Relaxed structures from a DFT study of interstitial H near the interface of SiO2 on Si0.75Ge0.25(001) strained to Si

They can include metastable forms and reference structures, such as a clean host or a free molecule. Learned potentials proposed many of the starting structures, and made any amorphous part.

A periodic cell (Ge20H7O69Si113, charge -1), relaxed in r2SCAN:
209
Lattice="10.8886 0 0 0 10.8886 0 0.5327 0.1803 30.2467" pbc="T T T"
O 2.819 8.199 0.146
O 8.333 2.711 0.247
Si 4.412 4.116 0.635
Si 1.661 7.103 0.587
Si 3.941 9.323 0.62
Si 1.281 1.294 0.711
Si 9.149 9.107 0.739
Si 7.255 1.566 0.758
Si 9.445 3.784 0.833
Si 7.46 7.381 0.753
Si 2.819 5.418 1.838
Si 5.587 8.208 1.933
Si 2.828 0.043 1.96
Si 8.325 5.528 1.964
Si 0.102 8.204 1.959
Si 5.689 2.769 2.051
Si 8.298 10.851 2.089
Si 0.054 2.621 2.179
Si 4.213 6.778 3.249
Si 4.219 1.403 3.319
Si 1.511 4.079 3.318
Si 1.476 9.555 3.337
Si 7.006 4.151 3.394
Si 9.707 6.808 3.371
Si 6.859 9.553 3.402
Si 9.622 1.279 3.513
Si 2.88 8.173 4.644
Si 2.883 2.762 4.707
Ge 5.54 5.449 4.739
Si 8.304 8.188 4.707
Si 8.319 2.756 4.775
Ge 0.149 5.416 4.758
Ge 0.132 10.822 4.836
Ge 5.515 10.912 4.783
Ge 1.528 1.395 6.148
Ge 1.55 6.837 6.123
Ge 6.953 6.839 6.141
Si 4.163 9.498 6.133
Ge 6.94 1.409 6.171
Si 4.199 4.079 6.154
Si 9.671 4.058 6.174
Si 9.62 9.476 6.189
Si 5.558 2.756 7.545
Si 2.878 5.448 7.539
Si 8.312 5.427 7.516
Si 5.551 8.193 7.524
Si 11.02 8.151 7.528
Si 2.854 10.869 7.526
Si 8.302 10.885 7.544
Si 0.134 2.725 7.556
Si 4.196 1.375 8.864
Si 9.648 1.368 8.918
Si 1.521 4.071 8.892
Si 6.96 4.08 8.897
Si 4.214 6.83 8.91
Si 9.669 6.782 8.873
Si 1.489 9.513 8.888
Si 6.925 9.532 8.892
Si 8.318 8.159 10.204
Si 2.891 2.733 10.258
Si 8.307 2.743 10.296
Ge 5.585 5.437 10.288
Ge 11.006 5.393 10.28
Si 2.86 8.199 10.281
Ge 5.534 10.909 10.271
Ge 11.007 10.858 10.298
Si 9.602 9.47 11.645
Ge 1.545 1.376 11.678
Ge 6.903 1.41 11.71
Si 9.662 4.047 11.724
Si 4.228 4.055 11.681
Ge 1.511 6.794 11.674
Ge 7.014 6.822 11.678
Si 4.179 9.566 11.691
Si 2.91 5.413 13.043
Si 10.933 8.104 13.017
Si 5.613 8.238 12.969
Si 8.236 10.819 12.995
Si 11.038 2.687 13.071
Si 8.346 5.426 13.113
Si 2.863 10.914 13.138
Si 5.546 2.78 13.164
Si 9.626 1.237 14.299
Si 4.321 6.857 14.283
Si 1.413 9.45 14.311
Si 1.549 4.053 14.403
Si 6.918 9.511 14.445
Si 6.987 4.117 14.519
Si 9.646 6.803 14.522
Si 4.199 1.423 14.573
Si 2.882 8.153 15.555
Si 8.394 2.632 15.725
Si 10.889 10.69 15.691
Ge 11.113 5.425 15.819
Ge 5.751 5.733 15.822
Si 3.02 2.987 15.945
Si 8.304 8.231 15.86
Ge 5.602 10.903 15.903
O 1.055 0.903 16.307
Si 10.084 3.643 16.995
Si 1.847 6.693 17.017
Si 3.929 9.604 17.033
Si 4.161 4.646 17.079
Si 7.321 1.131 17.18
Si 9.464 9.676 17.296
O 2.32 2.631 17.444
Si 0.806 2.024 17.452
Ge 6.873 7.192 17.469
O 3.007 5.687 17.634
H 2.956 10.542 17.653
O 8.383 10.887 17.705
O 1.111 7.705 18.029
O 4.957 3.986 18.339
H 9.639 4.01 18.349
O 6.75 2.005 18.439
Si 5.285 8.582 18.582
O 9.945 8.896 18.611
O 11.211 1.242 18.783
O 9.454 6.464 19.013
Si 6.27 3.413 19.083
O 7.488 4.48 19.099
Si 10.841 7.423 19.24
Si 7.95 6.044 19.319
O 5.874 9.88 19.427
H 0.689 6.184 19.662
O 4.728 7.549 19.743
Si 10.902 1.268 20.365
O 5.807 3.13 20.594
O 9.305 1.199 20.699
O 11.118 8.18 20.702
O 0.624 2.645 20.923
O 7.719 6.318 20.93
Si 5.613 10.423 20.934
O 4.624 0.807 21.025
O 0.696 10.842 21.018
O 3.226 2.989 21.245
Si 4.547 7.681 21.351
Si 4.687 2.365 21.46
O 7.021 10.896 21.544
Si 10.937 9.47 21.608
O 1.553 4.963 21.728
O 3.029 7.274 21.718
Si 8.578 0.262 21.815
Si 1.753 3.349 21.822
O 4.916 9.211 21.766
O 9.35 9.738 21.879
O 5.513 6.692 22.183
Si 7.01 6.123 22.369
Si 2.314 6.103 22.57
O 6.979 4.569 22.858
O 5.189 2.557 22.996
O 0.764 9.24 23.049
O 8.699 0.999 23.249
O 1.534 2.775 23.319
O 3.477 5.289 23.36
O 7.709 6.974 23.569
O 1.358 6.752 23.693
Si 6.194 3.524 23.822
H 1.994 3.2 24.05
Si 0.655 8.116 24.188
O 10.014 7.765 24.497
Si 8.074 1.228 24.706
O 7.188 2.583 24.683
O 5.343 4.388 24.901
Si 3.92 5.141 24.888
Si 8.572 7.232 24.908
O 7.176 10.819 25.139
O 2.754 4.214 25.548
O 1.332 8.65 25.544
O 4.034 6.586 25.592
O 9.311 1.453 25.73
O 8.71 5.829 25.733
O 7.931 8.371 25.883
O 5.42 8.853 25.958
Si 6.874 9.572 26.136
H 2.831 10.621 26.091
O 0.753 2.7 26.389
Si 4.532 7.685 26.667
Si 2.139 9.466 26.672
Si 2.03 3.579 26.841
Si 10.143 2.249 26.854
O 9.348 3.627 27.202
Si 8.96 5.207 27.204
O 3.24 8.429 27.305
O 3.109 2.631 27.582
O 6.928 10.2 27.64
O 5.275 4.179 27.655
O 1.622 4.798 27.812
O 5.396 6.865 27.781
O 1.105 10.003 27.802
O 10.173 6.045 27.914
O 5.373 1.468 27.965
O 10.325 1.208 28.093
O 7.596 5.377 28.05
Si 4.564 2.838 28.248
Si 6.015 5.468 28.33
Si 6.156 0.25 28.709
Si 0.57 5.55 28.776
Si 11.008 10.799 28.801
O 9.909 9.763 29.406
O 1.373 6.754 29.501
O 5.104 10.212 29.526
H 7.713 7.326 29.564
O 7.223 0.95 29.694
O 4.423 3.127 29.838
O 10.91 4.476 29.844
O 5.771 5.375 29.938
H 2.346 2.413 29.967
O 0.922 0.382 30.119

A periodic cell (Ge20H7O69Si113, charge +1), relaxed in r2SCAN:
209
Lattice="10.8886 0 0 0 10.8886 0 0.5327 0.1803 30.2467" pbc="T T T"
O 2.822 8.2 0.147
O 8.334 2.717 0.237
Si 4.404 4.124 0.627
Si 1.663 7.107 0.587
Si 3.942 9.323 0.621
Si 1.288 1.278 0.696
Si 7.255 1.576 0.75
Si 7.458 7.383 0.745
Si 9.146 9.111 0.734
Si 9.453 3.783 0.822
Si 2.817 5.422 1.839
Si 5.587 8.206 1.929
Si 2.834 0.044 1.959
Si 5.687 2.779 2.041
Si 8.329 5.53 1.951
Si 0.1 8.211 1.954
Si 8.295 10.857 2.082
Si 0.054 2.609 2.163
Si 4.21 6.781 3.248
Si 4.221 1.408 3.308
Si 1.505 4.073 3.304
Si 1.475 9.562 3.332
Si 7.006 4.159 3.383
Si 9.706 6.811 3.359
Si 6.856 9.555 3.392
Si 9.618 1.284 3.506
Si 2.876 8.178 4.639
Si 2.881 2.76 4.691
Ge 0.143 5.414 4.742
Ge 5.54 5.453 4.732
Si 8.302 8.192 4.692
Si 8.316 2.764 4.764
Ge 0.129 10.829 4.83
Ge 5.511 10.914 4.771
Ge 1.526 1.405 6.141
Si 4.193 4.076 6.134
Ge 1.539 6.837 6.11
Ge 6.952 6.847 6.132
Si 4.16 9.505 6.125
Ge 6.933 1.413 6.154
Si 9.665 4.068 6.165
Si 9.614 9.481 6.172
Si 11.019 2.739 7.547
Si 5.551 2.759 7.528
Si 2.868 5.44 7.513
Si 8.31 5.439 7.511
Si 5.55 8.2 7.515
Si 11.005 8.155 7.51
Si 2.849 10.875 7.517
Si 8.293 10.889 7.523
Si 4.191 1.383 8.853
Si 9.64 1.371 8.889
Si 1.506 4.093 8.892
Si 6.95 4.085 8.877
Si 4.209 6.813 8.873
Si 9.656 6.804 8.876
Si 1.479 9.51 8.867
Si 6.926 9.542 8.883
Si 2.878 2.743 10.24
Si 2.847 8.166 10.231
Si 8.305 8.174 10.22
Si 8.307 2.751 10.261
Ge 5.58 5.444 10.27
Ge 11.005 5.438 10.291
Ge 5.534 10.917 10.257
Ge 10.983 10.851 10.268
Ge 1.522 1.368 11.633
Si 4.177 9.508 11.611
Ge 6.919 1.42 11.684
Si 4.212 4.071 11.656
Si 9.635 4.079 11.686
Ge 1.512 6.836 11.715
Ge 6.983 6.833 11.683
Si 9.604 9.481 11.659
Si 11.017 2.712 12.999
Si 5.563 8.23 12.987
Si 2.837 10.82 13.009
Si 8.237 10.834 13
Si 5.548 2.798 13.106
Si 2.927 5.432 13.058
Si 8.321 5.441 13.104
Si 10.949 8.171 13.086
Si 4.238 1.249 14.333
Si 9.602 1.329 14.262
Si 1.505 4.068 14.357
Si 4.266 6.894 14.373
Si 1.439 9.528 14.417
Si 6.894 9.512 14.431
Si 6.92 4.174 14.509
Si 9.651 6.8 14.52
Si 2.941 2.668 15.599
Si 8.321 2.695 15.672
Si 2.812 8.148 15.714
Si 10.886 10.886 15.69
Ge 11.094 5.388 15.845
Si 8.278 8.217 15.835
Ge 5.767 5.813 15.887
Ge 5.567 10.904 15.881
O 4.023 3.346 16.601
Si 10.028 3.598 16.977
Si 7.242 1.221 17.117
O 2.116 1.972 17.052
Si 1.808 6.571 17.14
Si 3.979 9.587 17.1
Si 9.364 9.798 17.098
Si 0.406 1.644 17.226
Si 4.347 4.759 17.34
Ge 6.979 7.198 17.552
O 8.315 10.964 17.64
O 2.954 5.528 17.705
H 2.64 2.172 17.845
H 3.008 10.485 17.794
O 6.704 2.14 18.358
H 9.715 3.903 18.386
O 1.109 7.288 18.416
O 9.985 9.034 18.415
Si 5.37 8.592 18.642
O 11.155 1.103 18.738
O 5.131 4.326 18.684
Si 6.411 3.482 19.218
O 9.634 6.474 19.206
Si 10.648 7.75 19.173
O 7.704 4.465 19.25
Si 8.073 6.05 19.441
O 5.937 9.9 19.471
O 4.755 7.565 19.767
Si 10.951 1.259 20.342
O 0.79 2.638 20.73
O 5.998 3.018 20.687
O 11.077 8.214 20.655
O 9.375 1.255 20.752
O 7.791 6.375 21.014
Si 5.667 10.43 20.989
O 0.748 10.834 21.003
O 4.651 0.794 21.073
O 3.355 3.037 21.142
Si 4.58 7.684 21.385
Si 4.77 2.355 21.502
O 1.639 4.995 21.57
Si 10.97 9.494 21.641
O 7.075 10.94 21.563
Si 1.86 3.379 21.695
O 3.05 7.309 21.734
O 4.993 9.199 21.805
Si 8.623 0.316 21.864
O 9.391 9.78 21.877
O 5.526 6.653 22.176
Si 7.028 6.13 22.438
Si 2.337 6.096 22.537
O 7.009 4.568 22.885
O 5.186 2.575 23.046
O 0.814 9.19 23.034
O 1.584 2.794 23.17
O 8.739 1.03 23.295
O 3.47 5.269 23.34
O 1.307 6.692 23.619
O 7.675 7.002 23.633
H 1.987 3.195 23.948
Si 6.209 3.54 23.867
Si 0.66 8.062 24.184
O 10.005 7.772 24.459
O 7.196 2.589 24.716
Si 8.082 1.234 24.753
O 5.349 4.43 24.907
Si 3.907 5.149 24.885
Si 8.581 7.246 24.954
O 7.183 10.814 25.132
O 2.745 4.206 25.519
O 1.359 8.57 25.529
O 4.003 6.606 25.56
O 9.308 1.444 25.78
O 8.735 5.837 25.751
O 7.969 8.394 25.925
O 5.443 8.838 25.932
H 2.785 10.602 26.029
Si 6.88 9.576 26.148
O 0.749 2.705 26.367
Si 4.534 7.688 26.648
Si 2.131 9.446 26.651
Si 2.024 3.585 26.827
Si 10.155 2.257 26.884
O 9.36 3.634 27.224
Si 8.966 5.211 27.229
O 3.257 8.447 27.294
O 3.1 2.641 27.571
O 5.271 4.175 27.648
O 6.916 10.212 27.641
O 1.613 4.814 27.782
O 5.392 6.854 27.75
O 1.077 9.978 27.76
O 10.169 6.058 27.94
O 5.357 1.469 27.966
O 10.363 1.225 28.122
O 7.591 5.378 28.052
Si 4.552 2.842 28.246
Si 6.009 5.466 28.322
Si 6.146 0.26 28.713
Si 0.579 5.554 28.776
Si 11.023 10.785 28.796
O 9.909 9.767 29.404
O 1.388 6.753 29.499
O 5.102 10.216 29.532
H 7.705 7.333 29.557
O 7.218 0.961 29.69
O 4.408 3.137 29.836
O 10.933 4.47 29.842
O 5.755 5.387 29.93
H 2.337 2.406 29.954
O 0.972 0.332 30.105

A periodic cell (Ge20H7O69Si113, charge -1), relaxed in r2SCAN:
209
Lattice="10.8886 0 0 0 10.8886 0 0.5327 0.1803 30.2467" pbc="T T T"
O 2.82 8.207 0.146
O 8.33 2.725 0.242
Si 1.661 7.115 0.598
Si 3.936 9.332 0.631
Si 1.293 1.295 0.714
Si 4.413 4.121 0.652
Si 7.461 7.394 0.749
Si 9.151 9.12 0.741
Si 7.255 1.585 0.772
Si 9.448 3.793 0.83
Si 2.817 5.425 1.843
Si 5.587 8.216 1.932
Si 2.833 0.051 1.971
Si 8.328 5.539 1.956
Si 0.102 8.219 1.963
Si 5.692 2.783 2.066
Si 8.299 10.863 2.091
Si 0.05 2.621 2.171
Si 4.221 1.41 3.323
Si 1.505 4.08 3.312
Si 4.212 6.787 3.251
Si 1.476 9.567 3.341
Si 7.011 4.17 3.396
Si 9.706 6.818 3.366
Si 6.858 9.562 3.399
Si 9.62 1.291 3.515
Si 2.878 8.182 4.645
Si 2.877 2.764 4.699
Ge 0.145 5.422 4.748
Ge 5.541 5.462 4.74
Si 8.303 8.197 4.699
Ge 5.516 0.03 4.782
Si 8.319 2.77 4.773
Ge 0.133 10.836 4.836
Si 4.194 4.08 6.136
Ge 1.543 6.843 6.116
Ge 6.955 6.854 6.14
Si 4.163 9.508 6.131
Ge 1.527 1.407 6.151
Ge 6.937 1.421 6.163
Si 9.669 4.073 6.169
Si 9.616 9.488 6.176
Si 11.017 2.742 7.549
Si 5.55 2.765 7.531
Si 2.871 5.441 7.516
Si 8.314 5.442 7.515
Si 5.552 8.205 7.52
Si 11.01 8.162 7.514
Si 2.856 10.878 7.525
Si 8.298 10.895 7.528
Si 4.2 1.385 8.861
Si 9.638 1.381 8.896
Si 1.511 4.085 8.886
Si 6.949 4.091 8.878
Si 4.211 6.816 8.874
Si 9.664 6.806 8.875
Si 1.485 9.516 8.872
Si 6.927 9.55 8.886
Si 2.881 2.742 10.242
Si 2.854 8.166 10.233
Si 8.31 8.18 10.211
Si 8.288 2.751 10.268
Ge 5.579 5.446 10.274
Ge 11.015 5.43 10.279
Ge 5.546 10.924 10.271
Ge 10.994 10.868 10.264
Ge 1.537 1.368 11.644
Si 4.18 9.516 11.616
Si 9.608 9.494 11.638
Ge 6.917 1.426 11.722
Si 4.217 4.067 11.661
Si 9.635 4.077 11.668
Ge 1.523 6.821 11.701
Ge 6.984 6.845 11.676
Si 11.006 2.712 12.983
Si 5.581 8.248 12.993
Si 10.969 8.183 13.03
Si 2.826 10.79 13.028
Si 8.287 10.858 13.012
Si 5.5 2.773 13.141
Si 2.932 5.425 13.059
Si 8.322 5.447 13.082
Si 9.732 1.247 14.298
Si 1.515 4.037 14.324
Si 4.148 1.257 14.394
Si 4.282 6.904 14.368
Si 6.926 9.544 14.43
Si 1.353 9.553 14.414
Si 6.934 4.16 14.479
Si 9.644 6.861 14.452
Si 8.382 2.661 15.569
Si 2.791 2.616 15.73
Ge 11.101 5.456 15.706
Si 2.81 8.195 15.668
Si 0.277 0.193 15.797
Si 8.374 8.319 15.834
Ge 5.828 5.845 15.871
Ge 5.595 10.942 15.875
O 4.088 3.442 16.302
Si 9.946 3.768 16.858
Si 9.553 9.924 17.04
Si 7.325 1.25 17.088
Si 1.815 6.582 17.052
Si 3.978 9.631 17.075
O 2.085 2.252 17.166
Si 4.348 4.739 17.221
Ge 7.017 7.268 17.513
O 8.399 0.11 17.601
O 2.967 5.532 17.585
H 3.033 10.557 17.762
Si 0.758 2.695 17.994
H 9.257 4.393 17.989
O 6.799 2.168 18.346
O 1.106 7.227 18.371
O 10.058 9.066 18.384
O 5.07 4.253 18.588
Si 5.355 8.599 18.61
O 11.075 1.43 18.869
H 1.22 3.733 18.949
Si 10.658 7.743 19.11
Si 6.356 3.478 19.185
O 9.604 6.502 19.197
O 7.589 4.522 19.363
Si 8.035 6.1 19.427
O 5.914 9.872 19.52
O 4.732 7.542 19.726
Si 10.823 1.255 20.444
O 5.867 2.985 20.632
O 11.088 8.149 20.622
O 9.23 1.14 20.784
O 7.799 6.468 21.019
Si 5.593 10.368 21.03
O 0.639 10.771 20.952
O 4.6 0.744 21.139
O 0.564 2.532 21.185
O 3.226 2.937 21.235
Si 4.526 7.623 21.332
Si 4.69 2.319 21.499
Si 10.917 9.419 21.593
O 1.551 4.899 21.741
O 3.007 7.194 21.683
O 6.983 10.813 21.71
O 4.869 9.139 21.807
Si 8.55 0.177 21.9
Si 1.783 3.285 21.906
O 9.329 9.646 21.869
O 5.496 6.622 22.145
Si 7.015 6.15 22.402
Si 2.318 6.042 22.582
O 7.019 4.577 22.836
O 5.173 2.59 23.029
O 0.779 9.155 22.997
O 8.767 0.875 23.337
O 1.694 2.767 23.432
O 3.489 5.254 23.378
O 7.621 7.001 23.647
O 1.354 6.699 23.695
Si 6.228 3.541 23.812
H 2.191 3.213 24.124
Si 0.645 8.065 24.176
O 9.992 7.738 24.45
O 7.238 2.584 24.634
Si 8.095 1.217 24.751
O 5.406 4.424 24.901
Si 3.965 5.143 24.904
Si 8.557 7.245 24.942
O 7.157 10.846 25.201
O 1.309 8.629 25.522
O 2.819 4.211 25.588
O 4.058 6.603 25.573
O 9.316 1.465 25.782
O 8.71 5.843 25.757
O 7.969 8.406 25.921
O 5.44 8.856 25.983
H 2.808 10.603 26.042
Si 6.884 9.583 26.183
O 0.761 2.732 26.403
Si 2.121 9.457 26.647
Si 4.535 7.691 26.672
Si 10.16 2.273 26.889
Si 2.045 3.595 26.865
O 9.354 3.645 27.227
Si 8.96 5.222 27.23
O 3.226 8.428 27.281
O 3.102 2.634 27.618
O 5.27 4.182 27.663
O 6.936 10.195 27.688
O 1.631 4.832 27.809
O 5.382 6.864 27.791
O 1.086 10.003 27.766
O 10.173 6.065 27.93
O 5.376 1.472 27.963
O 10.358 1.237 28.125
O 7.589 5.387 28.063
Si 4.567 2.839 28.265
Si 6.008 5.471 28.344
Si 6.15 0.262 28.732
Si 0.575 5.566 28.785
Si 11.027 10.803 28.804
O 9.918 9.779 29.408
O 1.372 6.77 29.509
O 5.086 10.231 29.535
H 7.713 7.346 29.559
O 7.211 0.971 29.711
O 10.919 4.477 29.838
O 4.44 3.124 29.854
O 5.766 5.382 29.949
H 2.35 2.427 29.98
O 0.978 0.359 30.104

A periodic cell (Ge20H7O69Si113, charge -1), relaxed in r2SCAN:
209
Lattice="10.8886 0 0 0 10.8886 0 0.5327 0.1803 30.2467" pbc="T T T"
O 2.815 8.206 0.144
O 8.329 2.716 0.246
Si 4.415 4.117 0.645
Si 1.659 7.11 0.592
Si 3.937 9.328 0.623
Si 1.284 1.299 0.716
Si 9.149 9.111 0.744
Si 7.254 1.572 0.765
Si 9.442 3.788 0.836
Si 7.458 7.388 0.755
Si 2.817 5.422 1.839
Si 5.583 8.213 1.934
Si 2.829 0.049 1.965
Si 8.323 5.534 1.965
Si 0.101 8.211 1.966
Si 5.69 2.774 2.061
Si 8.297 10.856 2.093
Si 0.048 2.623 2.18
Si 4.216 1.41 3.326
Si 1.505 4.084 3.317
Si 4.207 6.785 3.252
Si 1.474 9.564 3.341
Si 7.005 4.161 3.399
Si 9.703 6.815 3.374
Si 6.854 9.559 3.403
Si 9.616 1.287 3.517
Si 2.874 8.181 4.648
Si 2.877 2.77 4.708
Ge 5.536 5.458 4.741
Si 8.298 8.196 4.707
Ge 5.511 0.029 4.786
Si 8.315 2.764 4.778
Ge 0.144 5.421 4.759
Ge 0.128 10.831 4.839
Ge 1.54 6.846 6.126
Ge 6.947 6.849 6.143
Si 4.156 9.507 6.137
Ge 1.52 1.408 6.151
Ge 6.932 1.419 6.172
Si 4.192 4.088 6.153
Si 9.668 4.066 6.176
Si 9.611 9.487 6.187
Si 5.548 2.766 7.544
Si 8.308 5.434 7.513
Si 2.871 5.457 7.538
Si 5.545 8.203 7.527
Si 11.006 8.163 7.527
Si 2.845 10.882 7.527
Si 8.294 10.896 7.544
Si 11.016 2.737 7.561
Si 4.185 1.389 8.866
Si 9.636 1.379 8.919
Si 1.514 4.085 8.895
Si 6.952 4.091 8.891
Si 4.206 6.839 8.91
Si 9.655 6.796 8.872
Si 1.477 9.525 8.884
Si 6.917 9.544 8.892
Si 8.299 8.166 10.21
Si 2.884 2.75 10.264
Si 8.293 2.755 10.293
Ge 5.579 5.445 10.284
Ge 11.003 5.419 10.276
Si 2.848 8.211 10.273
Ge 5.523 10.919 10.267
Ge 10.993 10.867 10.296
Si 9.593 9.471 11.64
Ge 1.527 1.39 11.673
Ge 6.883 1.423 11.707
Si 4.224 4.076 11.686
Si 9.65 4.075 11.702
Ge 1.512 6.814 11.682
Ge 6.981 6.839 11.692
Si 4.161 9.579 11.683
Si 11.028 2.725 13.044
Si 10.932 8.123 13.026
Si 5.556 8.242 12.989
Si 8.224 10.824 12.973
Si 2.91 5.434 13.053
Si 8.335 5.445 13.101
Si 2.854 10.927 13.129
Si 5.531 2.794 13.17
Si 9.582 1.301 14.237
Si 1.413 9.473 14.324
Si 1.533 4.083 14.389
Si 4.27 6.886 14.356
Si 6.877 9.535 14.421
Si 7 4.119 14.505
Si 9.662 6.794 14.516
Si 4.16 1.44 14.572
Si 10.881 10.796 15.6
Si 8.454 2.704 15.716
Si 2.799 8.165 15.668
Ge 11.038 5.338 15.841
Ge 5.775 5.728 15.825
Si 8.267 8.222 15.801
Si 2.964 3 15.945
Ge 5.58 10.936 15.892
O 0.98 0.981 16.33
Si 7.306 1.211 17.11
Si 4.187 4.618 17.063
Si 1.777 6.581 17.063
Si 3.956 9.612 17.067
Si 9.396 9.778 17.093
Si 9.876 3.775 17.232
Si 0.659 2.149 17.44
O 2.201 2.733 17.419
Ge 6.936 7.169 17.495
O 3.039 5.67 17.606
O 8.345 10.929 17.637
H 3.018 10.54 17.762
O 6.758 2.032 18.418
O 4.983 4.017 18.356
O 1.09 7.283 18.371
O 9.955 9 18.433
Si 5.325 8.557 18.597
O 11.203 1.284 18.791
Si 6.279 3.415 19.103
Si 10.628 7.699 19.141
O 7.5 4.477 19.225
H 0.743 4.551 19.224
H 1.481 4.605 19.164
O 9.598 6.441 19.197
Si 8.026 6.014 19.367
O 5.905 9.843 19.473
O 4.724 7.525 19.742
Si 10.877 1.242 20.356
O 5.783 3.084 20.595
O 11.063 8.134 20.642
O 9.279 1.138 20.699
O 0.583 2.568 21.041
O 7.767 6.362 20.962
Si 5.604 10.384 20.971
O 0.667 10.774 20.96
O 4.614 0.766 21.06
O 3.202 2.944 21.268
Si 4.537 7.641 21.347
Si 4.671 2.331 21.474
Si 10.922 9.428 21.594
O 7.004 10.852 21.613
O 3.02 7.211 21.712
Si 8.57 0.214 21.83
O 1.533 4.921 21.772
O 4.888 9.169 21.785
Si 1.739 3.298 21.879
O 9.336 9.676 21.859
O 5.514 6.653 22.168
Si 7.02 6.117 22.377
Si 2.328 6.052 22.6
O 6.997 4.555 22.841
O 5.188 2.546 23.002
O 0.777 9.156 22.999
O 8.75 0.931 23.266
O 1.567 2.754 23.391
O 3.501 5.243 23.372
O 7.683 6.968 23.596
O 1.386 6.713 23.729
Si 6.215 3.508 23.808
H 2.046 3.188 24.103
Si 0.661 8.078 24.188
O 10.015 7.733 24.475
O 7.225 2.563 24.644
Si 8.103 1.207 24.708
O 5.381 4.371 24.904
Si 3.956 5.118 24.902
Si 8.572 7.221 24.921
O 7.191 10.813 25.152
O 1.321 8.667 25.525
O 2.789 4.205 25.574
O 4.07 6.576 25.576
O 9.333 1.448 25.735
O 8.711 5.819 25.741
O 7.956 8.372 25.897
O 5.439 8.847 25.964
H 2.838 10.616 26.088
Si 6.889 9.567 26.152
O 0.763 2.711 26.4
Si 4.545 7.677 26.663
Si 2.14 9.462 26.665
Si 10.156 2.249 26.863
Si 2.043 3.58 26.862
O 9.349 3.62 27.208
Si 8.963 5.199 27.214
O 3.237 8.411 27.279
O 3.11 2.624 27.604
O 5.273 4.178 27.66
O 6.938 10.196 27.653
O 1.634 4.807 27.821
O 5.399 6.861 27.784
O 1.107 9.993 27.795
O 10.179 6.041 27.912
O 5.382 1.467 27.963
O 10.34 1.206 28.097
O 7.598 5.372 28.057
Si 4.571 2.834 28.259
Si 6.018 5.465 28.338
Si 6.159 0.25 28.716
Si 0.574 5.553 28.783
Si 11.02 10.795 28.804
O 9.918 9.765 29.41
O 1.368 6.762 29.506
O 5.1 10.215 29.525
H 7.712 7.335 29.565
O 7.221 0.953 29.702
O 4.437 3.121 29.848
O 10.91 4.476 29.843
O 5.772 5.375 29.944
H 2.345 2.429 29.98
O 0.947 0.379 30.112
